Relaxed structures from a DFT study of these cases:
- a 2-atom Ir cluster on bare α-Al2O3(0001)
- a single Ir adatom on bare α-Al2O3(0001)
- a 3-atom Ir cluster on bare α-Al2O3(0001)
- a 4-atom Ir cluster on bare α-Al2O3(0001)
- a 5-atom Ir cluster on bare α-Al2O3(0001)
- a 6-atom Ir cluster on bare α-Al2O3(0001)

They can include metastable forms and reference structures, such as a clean host or a free molecule. Learned potentials proposed many of the starting structures, and made any amorphous part.

A slab (Al56Ir2O84, net moment 2 μB), relaxed in rev-vdW-DF2 with the first 35 atoms held:
142
Lattice="12.5758 0 0 -6.2879 10.891 0 0 0 25.3" pbc="T T F"
Al 0.001 0 2
Al 8.085 1.556 2
Al 3.594 3.112 2
Al -0.897 4.668 2
Al 7.187 6.224 2
Al 2.696 7.78 2
Al -1.796 9.336 2
O 11.002 0.59 2.137
O 1.299 1.069 2.137
O 3.871 1.453 2.137
O 6.511 2.146 2.137
O 9.383 2.625 2.137
O -0.621 3.009 2.137
O 2.019 3.702 2.137
O 4.892 4.181 2.137
O 7.464 4.565 2.137
O -2.472 5.258 2.137
O 0.401 5.737 2.137
O 2.972 6.121 2.137
O 5.612 6.814 2.137
O -4.091 7.293 2.137
O -1.519 7.677 2.137
O 1.121 8.369 2.137
O 3.994 8.848 2.137
O 6.565 9.233 2.137
O -3.37 9.925 2.137
O -0.498 10.404 2.137
O 2.074 10.789 2.137
Al 5.39 1.038 3.002
Al 0.899 2.593 3.002
Al 8.984 4.149 3.002
Al 4.492 5.705 3.002
Al 0.001 7.261 3.002
Al -4.49 8.817 3.002
Al 3.594 10.373 3.002
Al 2.696 0.521 3.305
Al 10.781 2.075 3.299
Al 6.287 3.632 3.304
Al 1.799 5.186 3.303
Al -2.694 6.744 3.303
Al 5.391 8.297 3.303
Al 0.897 9.853 3.303
O 4.274 0.064 4.306
O 6.788 0.556 4.301
O 9.592 0.935 4.299
O -0.216 1.619 4.294
O 2.303 2.112 4.302
O 5.104 2.49 4.306
O 7.865 3.177 4.301
O 10.38 3.675 4.296
O 0.618 4.048 4.293
O 3.382 4.734 4.296
O 5.896 5.228 4.3
O 8.699 5.604 4.307
O -1.121 6.287 4.303
O 1.401 6.784 4.3
O 4.208 7.159 4.301
O 6.972 7.843 4.303
O -3.088 8.338 4.305
O -0.287 8.714 4.304
O 2.477 9.397 4.302
O 4.995 9.889 4.294
O -4.772 10.266 4.297
Al 8.076 1.554 5.19
Al 3.594 3.119 5.207
Al -0.892 4.667 5.184
Al 7.184 6.226 5.205
Al 2.697 7.774 5.202
Al -1.797 9.337 5.207
Al -6.281 10.889 5.18
Al 5.381 1.04 5.625
Al 0.915 2.595 5.635
Al 8.976 4.162 5.614
Al 4.496 5.704 5.619
Al 0.001 7.265 5.619
Al -4.484 8.815 5.624
Al 3.586 10.359 5.609
O 8.372 0.109 6.517
O 11.181 0.472 6.477
O 1.109 0.962 6.507
O 3.872 1.659 6.533
O 6.688 2.038 6.518
O 9.2 2.534 6.501
O -0.633 3.227 6.468
O 2.216 3.601 6.492
O 4.715 4.087 6.52
O 7.469 4.772 6.518
O 0.219 5.642 6.501
O 2.984 6.329 6.515
O 5.789 6.705 6.519
O 8.31 7.19 6.523
O -1.512 7.879 6.523
O 1.298 8.265 6.518
O 3.814 8.75 6.513
O 6.573 9.435 6.512
O -3.2 9.819 6.529
O -0.68 10.31 6.524
O -2.302 5.123 6.552
Al 10.783 2.062 7.363
Al 2.679 0.542 7.547
Al 6.284 3.635 7.521
Al 1.808 5.178 7.509
Al -2.686 6.736 7.531
Al 5.393 8.3 7.516
Al 0.9 9.853 7.525
Al 8.082 1.556 7.796
Al 3.57 3.109 7.819
Al -0.856 4.658 7.785
Al 7.197 6.222 7.809
Al 2.698 7.784 7.805
Al -1.801 9.34 7.811
Al -6.275 10.889 7.775
O -0.399 1.589 8.581
O 0.657 4.236 8.622
O 6.974 0.451 8.692
O 9.637 1.153 8.655
O 2.434 2.024 8.707
O 5.112 2.702 8.688
O 7.703 3.078 8.685
O -1.979 3.508 8.735
O 3.198 4.642 8.693
O 6.081 5.115 8.694
O 8.717 5.8 8.701
O -1.291 6.166 8.691
O 1.582 6.672 8.681
O 4.222 7.377 8.688
O 6.79 7.75 8.686
O -2.912 8.222 8.698
O -0.276 8.919 8.69
O 2.301 9.311 8.692
O 5.178 9.803 8.673
O -4.782 10.491 8.699
O -2.206 10.862 8.7
Al 5.389 1.039 8.866
Al 8.997 4.145 8.917
Al 4.501 5.711 8.857
Al 0.002 7.253 8.867
Al -4.489 8.827 8.871
Al 3.601 10.376 8.912
Al 0.916 2.646 9.238
Ir -1.162 2.263 10.47
Ir -0.851 2.05 12.662

A slab (Al56Ir3O84, net moment 3 μB), relaxed in r2SCAN+rVV10 with the first 35 atoms held:
143
Lattice="12.5758 0 0 -6.2879 10.891 0 0 0 25.3" pbc="T T F"
Al 0.001 0 2
Al 8.085 1.556 2
Al 3.594 3.112 2
Al -0.897 4.668 2
Al 7.187 6.224 2
Al 2.696 7.78 2
Al -1.796 9.336 2
O 11.002 0.59 2.137
O 1.299 1.069 2.137
O 3.871 1.453 2.137
O 6.511 2.146 2.137
O 9.383 2.625 2.137
O -0.621 3.009 2.137
O 2.019 3.702 2.137
O 4.892 4.181 2.137
O 7.464 4.565 2.137
O -2.472 5.258 2.137
O 0.401 5.737 2.137
O 2.972 6.121 2.137
O 5.612 6.814 2.137
O -4.091 7.293 2.137
O -1.519 7.677 2.137
O 1.121 8.369 2.137
O 3.994 8.848 2.137
O 6.565 9.233 2.137
O -3.37 9.925 2.137
O -0.498 10.404 2.137
O 2.074 10.789 2.137
Al 5.39 1.038 3.002
Al 0.899 2.593 3.002
Al 8.984 4.149 3.002
Al 4.492 5.705 3.002
Al 0.001 7.261 3.002
Al -4.49 8.817 3.002
Al 3.594 10.373 3.002
Al 2.697 0.512 3.283
Al 10.775 2.072 3.283
Al 6.292 3.632 3.286
Al 1.802 5.192 3.273
Al -2.696 6.748 3.283
Al 5.391 8.296 3.283
Al 0.897 9.854 3.284
O 4.278 0.063 4.282
O 6.794 0.561 4.287
O 9.593 0.935 4.284
O -0.215 1.614 4.293
O 2.302 2.115 4.276
O 5.114 2.485 4.275
O 7.881 3.171 4.289
O 10.404 3.662 4.303
O 0.598 4.034 4.28
O 3.376 4.715 4.278
O 5.899 5.224 4.284
O 8.702 5.595 4.289
O -1.123 6.297 4.268
O 1.395 6.784 4.265
O 4.21 7.155 4.266
O 6.978 7.847 4.278
O -3.096 8.35 4.275
O -0.289 8.718 4.284
O 2.478 9.402 4.274
O 4.991 9.895 4.278
O -4.786 10.284 4.295
Al 2.696 7.782 5.146
Al 8.087 1.551 5.191
Al 3.623 3.097 5.167
Al -0.906 4.706 5.16
Al 7.195 6.232 5.187
Al -1.806 9.338 5.186
Al 6.266 10.873 5.196
Al 0.9 2.575 5.506
Al 5.404 1.026 5.596
Al 8.98 4.142 5.601
Al 4.52 5.704 5.604
Al -0.014 7.293 5.606
Al -4.489 8.819 5.594
Al 3.584 10.368 5.593
O 0.201 5.62 6.407
O 2.968 6.337 6.393
O 5.813 6.709 6.449
O 8.368 0.095 6.493
O 11.169 0.468 6.481
O 1.113 1.034 6.532
O 3.892 1.66 6.469
O 6.685 2.035 6.495
O 9.211 2.526 6.5
O 2.16 3.572 6.461
O 4.686 4.069 6.474
O 7.471 4.767 6.496
O -2.275 5.126 6.481
O 8.308 7.202 6.489
O -1.534 7.895 6.455
O 1.311 8.245 6.47
O 3.808 8.746 6.46
O 6.575 9.45 6.486
O -3.201 9.82 6.486
O -0.678 10.301 6.49
O -0.494 3.172 6.616
Al 1.8 5.215 7.225
Al 2.717 0.511 7.505
Al 10.76 2.047 7.538
Al 6.271 3.656 7.515
Al -2.679 6.757 7.495
Al 5.374 8.261 7.477
Al 0.889 9.813 7.505
Al 2.71 7.765 7.721
Al 8.067 1.547 7.771
Al 3.616 3.113 7.761
Al -0.901 4.728 7.786
Al 7.158 6.213 7.776
Al -1.772 9.309 7.774
Al 6.262 10.859 7.8
Al 0.856 2.559 8.225
O 3.199 4.71 8.544
O 1.494 6.613 8.511
O 4.205 7.305 8.549
O 6.961 0.43 8.643
O -0.42 1.5 8.633
O 2.453 2.034 8.568
O 7.683 3.081 8.641
O -2.007 3.58 8.636
O 0.694 4.273 8.608
O 6.008 5.135 8.635
O 8.706 5.806 8.623
O -1.258 6.244 8.606
O 6.778 7.745 8.634
O -2.915 8.228 8.643
O -0.265 8.868 8.627
O 2.291 9.257 8.635
O 5.14 9.75 8.634
O -4.768 10.465 8.623
O -2.185 10.849 8.635
O 9.58 1.117 8.652
O 5.107 2.695 8.651
Al 5.392 1.033 8.797
Al 8.984 4.15 8.791
Al -4.493 8.808 8.768
Al 3.571 10.346 8.809
Al 4.512 5.759 9.264
Al -0.031 7.285 9.28
Ir 1.873 5.302 10.112
Ir 3.551 5.821 11.585
Ir 0.691 6.641 11.579

A slab (Al56Ir3O84, net moment 3 μB), relaxed in r2SCAN+rVV10 with the first 35 atoms held:
143
Lattice="12.5758 0 0 -6.2879 10.891 0 0 0 25.3" pbc="T T F"
Al 0.001 0 2
Al 8.085 1.556 2
Al 3.594 3.112 2
Al -0.897 4.668 2
Al 7.187 6.224 2
Al 2.696 7.78 2
Al -1.796 9.336 2
O 11.002 0.59 2.137
O 1.299 1.069 2.137
O 3.871 1.453 2.137
O 6.511 2.146 2.137
O 9.383 2.625 2.137
O -0.621 3.009 2.137
O 2.019 3.702 2.137
O 4.892 4.181 2.137
O 7.464 4.565 2.137
O -2.472 5.258 2.137
O 0.401 5.737 2.137
O 2.972 6.121 2.137
O 5.612 6.814 2.137
O -4.091 7.293 2.137
O -1.519 7.677 2.137
O 1.121 8.369 2.137
O 3.994 8.848 2.137
O 6.565 9.233 2.137
O -3.37 9.925 2.137
O -0.498 10.404 2.137
O 2.074 10.789 2.137
Al 5.39 1.038 3.002
Al 0.899 2.593 3.002
Al 8.984 4.149 3.002
Al 4.492 5.705 3.002
Al 0.001 7.261 3.002
Al -4.49 8.817 3.002
Al 3.594 10.373 3.002
Al 2.697 0.521 3.284
Al 10.781 2.073 3.275
Al 6.286 3.632 3.284
Al 1.8 5.186 3.285
Al -2.694 6.745 3.284
Al 5.389 8.297 3.283
Al 0.899 9.852 3.285
O 4.276 0.061 4.288
O 6.784 0.557 4.278
O 9.588 0.936 4.275
O -0.21 1.622 4.268
O 2.304 2.115 4.284
O 5.102 2.489 4.286
O 7.865 3.176 4.279
O 10.379 3.681 4.278
O 0.618 4.051 4.274
O 3.385 4.731 4.276
O 5.899 5.229 4.284
O 8.696 5.604 4.289
O -1.119 6.286 4.29
O 1.4 6.785 4.289
O 4.205 7.151 4.278
O 6.975 7.841 4.281
O -3.087 8.34 4.287
O -0.289 8.712 4.289
O 2.475 9.395 4.284
O 4.994 9.889 4.267
O -4.772 10.267 4.275
Al -6.282 10.888 5.143
Al 8.071 1.547 5.156
Al 3.597 3.12 5.183
Al -0.889 4.671 5.159
Al 7.18 6.231 5.181
Al 2.702 7.771 5.186
Al -1.796 9.337 5.188
Al 5.38 1.035 5.592
Al 0.927 2.597 5.604
Al 8.97 4.167 5.569
Al 4.49 5.705 5.587
Al 0.007 7.267 5.593
Al -4.486 8.818 5.589
Al 3.58 10.346 5.6
O 11.193 0.479 6.396
O 9.194 2.537 6.447
O -0.627 3.237 6.415
O 8.37 0.123 6.474
O 1.094 0.97 6.475
O 3.874 1.659 6.491
O 6.684 2.032 6.478
O 2.216 3.602 6.457
O 4.713 4.092 6.485
O 7.48 4.77 6.49
O -2.314 5.112 6.531
O 0.213 5.639 6.481
O 2.987 6.32 6.491
O 5.786 6.702 6.484
O 8.305 7.196 6.484
O -1.506 7.878 6.495
O 1.296 8.262 6.497
O 3.805 8.728 6.452
O 6.576 9.439 6.463
O -3.203 9.816 6.494
O -0.68 10.314 6.498
Al 10.79 2.056 7.206
Al 2.668 0.544 7.503
Al 6.279 3.628 7.475
Al 1.804 5.167 7.492
Al -2.691 6.745 7.494
Al 5.372 8.322 7.474
Al 0.932 9.855 7.512
Al 8.085 1.536 7.738
Al 6.272 10.883 7.717
Al 3.563 3.104 7.772
Al -0.849 4.649 7.751
Al 7.181 6.24 7.763
Al 2.705 7.806 7.777
Al -1.793 9.347 7.77
O -0.416 1.629 8.513
O 6.977 0.457 8.643
O 9.672 1.102 8.55
O 2.426 2.019 8.627
O 5.109 2.695 8.622
O 7.707 3.061 8.609
O -2.022 3.501 8.641
O 0.639 4.194 8.597
O 3.198 4.633 8.642
O 6.076 5.114 8.627
O 8.703 5.824 8.644
O -1.291 6.162 8.635
O 1.579 6.672 8.628
O 4.222 7.371 8.637
O 6.784 7.767 8.621
O -2.92 8.236 8.635
O -0.271 8.917 8.639
O 2.343 9.341 8.637
O 5.131 9.817 8.551
O -4.804 10.498 8.634
O -2.206 10.866 8.641
Al 8.965 4.169 8.741
Al 4.497 5.707 8.741
Al 5.391 1.037 8.762
Al 0 7.253 8.764
Al -4.496 8.839 8.77
Al 0.941 2.618 9.267
Al 3.633 10.319 9.254
Ir 10.871 1.916 10.116
Ir 10.455 0.223 11.587
Ir 0.038 2.309 11.584

A slab (Al56Ir3O84, net moment 3 μB), relaxed in r2SCAN+rVV10 with the first 35 atoms held:
143
Lattice="12.5758 0 0 -6.2879 10.891 0 0 0 25.3" pbc="T T F"
Al 0.001 0 2
Al 8.085 1.556 2
Al 3.594 3.112 2
Al -0.897 4.668 2
Al 7.187 6.224 2
Al 2.696 7.78 2
Al -1.796 9.336 2
O 11.002 0.59 2.137
O 1.299 1.069 2.137
O 3.871 1.453 2.137
O 6.511 2.146 2.137
O 9.383 2.625 2.137
O -0.621 3.009 2.137
O 2.019 3.702 2.137
O 4.892 4.181 2.137
O 7.464 4.565 2.137
O -2.472 5.258 2.137
O 0.401 5.737 2.137
O 2.972 6.121 2.137
O 5.612 6.814 2.137
O -4.091 7.293 2.137
O -1.519 7.677 2.137
O 1.121 8.369 2.137
O 3.994 8.848 2.137
O 6.565 9.233 2.137
O -3.37 9.925 2.137
O -0.498 10.404 2.137
O 2.074 10.789 2.137
Al 5.39 1.038 3.002
Al 0.899 2.593 3.002
Al 8.984 4.149 3.002
Al 4.492 5.705 3.002
Al 0.001 7.261 3.002
Al -4.49 8.817 3.002
Al 3.594 10.373 3.002
Al 2.697 0.522 3.285
Al 10.779 2.075 3.277
Al 6.287 3.631 3.285
Al 1.799 5.185 3.285
Al -2.693 6.744 3.285
Al 5.389 8.297 3.282
Al 0.899 9.853 3.284
O 4.274 0.062 4.288
O 6.783 0.56 4.276
O 9.591 0.936 4.276
O -0.214 1.623 4.269
O 2.304 2.117 4.281
O 5.1 2.489 4.287
O 7.866 3.177 4.28
O 10.379 3.682 4.277
O 0.616 4.048 4.277
O 3.384 4.733 4.279
O 5.897 5.229 4.282
O 8.698 5.605 4.29
O -1.118 6.286 4.289
O 1.402 6.785 4.285
O 4.207 7.154 4.281
O 6.975 7.84 4.287
O -3.087 8.34 4.287
O -0.287 8.713 4.286
O 2.481 9.394 4.284
O 4.997 9.888 4.267
O -4.775 10.261 4.275
Al 0.003 0 5.132
Al 8.074 1.55 5.159
Al 3.593 3.119 5.184
Al -0.892 4.668 5.168
Al 7.183 6.225 5.183
Al 2.701 7.772 5.183
Al -1.794 9.336 5.184
Al 5.382 1.041 5.591
Al 0.915 2.598 5.606
Al 8.975 4.166 5.579
Al 4.493 5.702 5.586
Al 0.007 7.265 5.591
Al -4.484 8.813 5.586
Al 3.58 10.354 5.596
O 11.193 0.461 6.413
O 1.118 0.953 6.444
O -0.638 3.236 6.428
O 8.359 0.123 6.453
O 3.874 1.662 6.496
O 6.685 2.039 6.479
O 9.201 2.546 6.456
O 2.213 3.599 6.462
O 4.712 4.091 6.486
O 7.474 4.777 6.482
O -2.307 5.117 6.53
O 0.218 5.643 6.477
O 2.994 6.33 6.488
O 5.789 6.698 6.486
O 8.307 7.198 6.494
O -1.505 7.882 6.487
O 1.303 8.264 6.482
O 3.823 8.744 6.474
O 6.57 9.428 6.479
O -3.205 9.812 6.497
O -0.683 10.316 6.488
Al 10.773 2.048 7.283
Al 2.679 0.547 7.496
Al 6.286 3.633 7.48
Al 1.809 5.181 7.481
Al -2.68 6.739 7.495
Al 5.388 8.289 7.465
Al 0.92 9.863 7.483
Al 8.091 1.549 7.741
Al -6.279 10.889 7.681
Al 3.568 3.11 7.777
Al -0.855 4.653 7.762
Al 7.199 6.223 7.769
Al 2.708 7.809 7.771
Al -1.79 9.344 7.766
O -0.371 1.617 8.416
O 9.65 1.126 8.539
O 6.976 0.46 8.633
O 2.427 2.023 8.646
O 5.111 2.697 8.627
O 7.715 3.079 8.612
O 0.656 4.229 8.594
O 3.203 4.643 8.637
O 6.076 5.118 8.633
O 8.719 5.8 8.643
O -1.278 6.179 8.632
O 1.588 6.683 8.624
O 4.23 7.38 8.637
O 6.793 7.76 8.628
O -2.906 8.229 8.636
O -0.267 8.924 8.627
O 2.322 9.342 8.612
O 5.173 9.819 8.641
O -4.798 10.491 8.626
O -2.203 10.868 8.635
O -1.966 3.527 8.73
Al -4.479 8.831 8.749
Al 5.392 1.039 8.773
Al 9.007 4.146 8.804
Al 4.5 5.713 8.758
Al 0.012 7.264 8.779
Al 0.906 2.629 9.176
Al 3.554 10.398 9.153
Ir 11.366 1.965 10.278
Ir 5.289 10.426 10.79
Ir 11.143 1.141 12.451

A slab (Al56Ir3O84, net moment 3 μB), relaxed in PBEsol with the first 35 atoms held:
143
Lattice="12.5758 0 0 -6.2879 10.891 0 0 0 25.3" pbc="T T F"
Al 0.001 0 2
Al 8.085 1.556 2
Al 3.594 3.112 2
Al -0.897 4.668 2
Al 7.187 6.224 2
Al 2.696 7.78 2
Al -1.796 9.336 2
O 11.002 0.59 2.137
O 1.299 1.069 2.137
O 3.871 1.453 2.137
O 6.511 2.146 2.137
O 9.383 2.625 2.137
O -0.621 3.009 2.137
O 2.019 3.702 2.137
O 4.892 4.181 2.137
O 7.464 4.565 2.137
O -2.472 5.258 2.137
O 0.401 5.737 2.137
O 2.972 6.121 2.137
O 5.612 6.814 2.137
O -4.091 7.293 2.137
O -1.519 7.677 2.137
O 1.121 8.369 2.137
O 3.994 8.848 2.137
O 6.565 9.233 2.137
O -3.37 9.925 2.137
O -0.498 10.404 2.137
O 2.074 10.789 2.137
Al 5.39 1.038 3.002
Al 0.899 2.593 3.002
Al 8.984 4.149 3.002
Al 4.492 5.705 3.002
Al 0.001 7.261 3.002
Al -4.49 8.817 3.002
Al 3.594 10.373 3.002
Al 2.698 0.512 3.295
Al 10.775 2.072 3.296
Al 6.293 3.632 3.298
Al 1.802 5.192 3.286
Al -2.697 6.749 3.295
Al 5.392 8.296 3.296
Al 0.897 9.854 3.297
O 4.277 0.064 4.292
O 6.795 0.558 4.297
O 9.596 0.935 4.295
O -0.218 1.615 4.303
O 2.303 2.113 4.285
O 5.119 2.483 4.284
O 7.88 3.173 4.3
O 10.403 3.66 4.315
O 0.599 4.035 4.288
O 3.374 4.717 4.289
O 5.899 5.222 4.294
O 8.705 5.596 4.301
O -1.125 6.3 4.276
O 1.393 6.782 4.275
O 4.212 7.155 4.275
O 6.977 7.849 4.288
O -3.097 8.348 4.284
O -0.286 8.719 4.293
O 2.477 9.405 4.284
O 4.991 9.893 4.289
O -4.785 10.286 4.306
Al 8.088 1.551 5.204
Al 3.626 3.095 5.178
Al -0.907 4.707 5.172
Al 7.195 6.233 5.201
Al 2.696 7.783 5.158
Al -1.806 9.337 5.199
Al 6.266 10.873 5.211
Al 0.9 2.574 5.516
Al 5.405 1.026 5.609
Al 8.98 4.144 5.616
Al 4.52 5.704 5.619
Al -0.015 7.293 5.621
Al -4.489 8.819 5.608
Al 3.585 10.368 5.609
O 0.197 5.618 6.419
O 2.967 6.34 6.407
O 8.37 0.094 6.514
O 11.169 0.469 6.503
O 3.893 1.657 6.488
O 6.684 2.035 6.517
O 9.214 2.528 6.522
O 2.16 3.567 6.476
O 4.687 4.067 6.49
O 7.471 4.766 6.517
O -2.276 5.127 6.503
O 5.813 6.711 6.467
O 8.308 7.204 6.512
O -1.537 7.895 6.472
O 1.312 8.243 6.489
O 3.811 8.746 6.483
O 6.576 9.448 6.509
O -3.202 9.82 6.508
O -0.676 10.301 6.51
O 1.114 1.036 6.551
O -0.487 3.174 6.642
Al 1.798 5.213 7.237
Al 2.718 0.511 7.534
Al 6.269 3.658 7.543
Al -2.676 6.758 7.525
Al 5.372 8.259 7.509
Al 0.89 9.81 7.531
Al 10.763 2.049 7.569
Al 2.709 7.758 7.748
Al 8.068 1.548 7.797
Al 3.616 3.114 7.784
Al -0.895 4.734 7.815
Al 7.155 6.213 7.804
Al -1.771 9.308 7.8
Al 6.262 10.861 7.829
Al 0.86 2.557 8.222
O 1.475 6.6 8.527
O 2.458 2.032 8.6
O 0.709 4.276 8.638
O 3.197 4.724 8.556
O -1.259 6.247 8.647
O 4.203 7.307 8.594
O 6.971 0.423 8.677
O 9.582 1.128 8.69
O -0.42 1.503 8.668
O 5.105 2.705 8.687
O 7.674 3.079 8.675
O -1.994 3.578 8.671
O 6.008 5.133 8.67
O 8.706 5.816 8.658
O 6.768 7.741 8.673
O -2.906 8.223 8.68
O -0.264 8.873 8.659
O 2.282 9.247 8.67
O 5.146 9.744 8.671
O -4.766 10.476 8.66
O -2.193 10.845 8.67
Al 5.394 1.033 8.784
Al 8.985 4.15 8.779
Al -4.493 8.808 8.755
Al 3.568 10.346 8.801
Al 4.513 5.758 9.325
Al -0.033 7.294 9.338
Ir 1.884 5.318 10.104
Ir 3.535 5.68 11.635
Ir 0.753 6.654 11.604

A slab (Al56Ir3O84, net moment 3 μB), relaxed in rev-vdW-DF2 with the first 35 atoms held:
143
Lattice="12.5758 0 0 -6.2879 10.891 0 0 0 25.3" pbc="T T F"
Al 0.001 0 2
Al 8.085 1.556 2
Al 3.594 3.112 2
Al -0.897 4.668 2
Al 7.187 6.224 2
Al 2.696 7.78 2
Al -1.796 9.336 2
O 11.002 0.59 2.137
O 1.299 1.069 2.137
O 3.871 1.453 2.137
O 6.511 2.146 2.137
O 9.383 2.625 2.137
O -0.621 3.009 2.137
O 2.019 3.702 2.137
O 4.892 4.181 2.137
O 7.464 4.565 2.137
O -2.472 5.258 2.137
O 0.401 5.737 2.137
O 2.972 6.121 2.137
O 5.612 6.814 2.137
O -4.091 7.293 2.137
O -1.519 7.677 2.137
O 1.121 8.369 2.137
O 3.994 8.848 2.137
O 6.565 9.233 2.137
O -3.37 9.925 2.137
O -0.498 10.404 2.137
O 2.074 10.789 2.137
Al 5.39 1.038 3.002
Al 0.899 2.593 3.002
Al 8.984 4.149 3.002
Al 4.492 5.705 3.002
Al 0.001 7.261 3.002
Al -4.49 8.817 3.002
Al 3.594 10.373 3.002
Al 2.697 0.512 3.304
Al 10.775 2.072 3.304
Al 6.293 3.631 3.306
Al 1.802 5.191 3.294
Al -2.697 6.748 3.303
Al 5.392 8.296 3.304
Al 0.897 9.855 3.305
O 4.275 0.065 4.301
O 6.795 0.558 4.306
O 9.596 0.935 4.304
O -0.218 1.616 4.314
O 2.302 2.112 4.296
O 5.117 2.486 4.294
O 7.879 3.172 4.308
O 10.405 3.659 4.324
O 0.601 4.036 4.301
O 3.374 4.717 4.298
O 5.899 5.222 4.303
O 8.705 5.597 4.308
O -1.125 6.298 4.286
O 1.396 6.782 4.285
O 4.212 7.157 4.285
O 6.976 7.848 4.298
O -3.096 8.347 4.294
O -0.286 8.72 4.303
O 2.475 9.402 4.295
O 4.991 9.892 4.298
O -4.785 10.286 4.315
Al 8.088 1.551 5.214
Al 3.623 3.097 5.19
Al -0.907 4.706 5.184
Al 7.196 6.231 5.211
Al 2.697 7.783 5.172
Al -1.806 9.339 5.209
Al 6.266 10.873 5.222
Al 0.899 2.574 5.542
Al 5.404 1.027 5.629
Al 8.981 4.142 5.635
Al 4.521 5.704 5.633
Al -0.015 7.293 5.636
Al -4.489 8.818 5.628
Al 3.584 10.368 5.628
O 0.2 5.62 6.442
O 2.969 6.338 6.431
O 8.363 0.093 6.531
O 11.17 0.471 6.519
O 3.888 1.659 6.505
O 6.686 2.04 6.533
O 9.215 2.523 6.537
O 2.164 3.575 6.496
O 4.691 4.07 6.511
O 7.47 4.766 6.531
O -2.276 5.13 6.518
O 5.812 6.712 6.488
O 8.31 7.199 6.526
O -1.537 7.894 6.492
O 1.31 8.243 6.513
O 3.811 8.744 6.501
O 6.57 9.446 6.525
O -3.2 9.824 6.522
O -0.675 10.3 6.525
O 1.115 1.028 6.57
O -0.497 3.173 6.661
Al 1.799 5.215 7.264
Al 2.718 0.511 7.546
Al -2.679 6.758 7.539
Al 5.373 8.259 7.525
Al 0.889 9.814 7.549
Al 10.759 2.047 7.582
Al 6.274 3.656 7.557
Al 8.068 1.547 7.817
Al 3.618 3.116 7.805
Al -0.902 4.732 7.833
Al 7.161 6.213 7.821
Al 2.711 7.761 7.774
Al -1.774 9.312 7.818
Al 6.261 10.857 7.845
Al 0.857 2.558 8.312
O 2.461 2.033 8.632
O 3.203 4.724 8.592
O 1.477 6.606 8.568
O 4.205 7.304 8.62
O 6.965 0.43 8.706
O 9.579 1.121 8.716
O -0.426 1.495 8.7
O 5.107 2.702 8.714
O 7.681 3.079 8.704
O -2 3.578 8.702
O 0.699 4.28 8.673
O 6.018 5.132 8.691
O 8.707 5.811 8.687
O -1.262 6.247 8.668
O 6.774 7.741 8.699
O -2.911 8.228 8.705
O -0.267 8.877 8.682
O 2.286 9.252 8.7
O 5.143 9.746 8.7
O -4.768 10.472 8.687
O -2.19 10.849 8.697
Al 5.391 1.035 8.884
Al 8.986 4.151 8.881
Al -4.494 8.81 8.859
Al 3.569 10.344 8.898
Al 4.528 5.757 9.352
Al -0.044 7.299 9.364
Ir 1.89 5.319 10.166
Ir 0.69 6.65 11.649
Ir 3.585 5.651 11.679
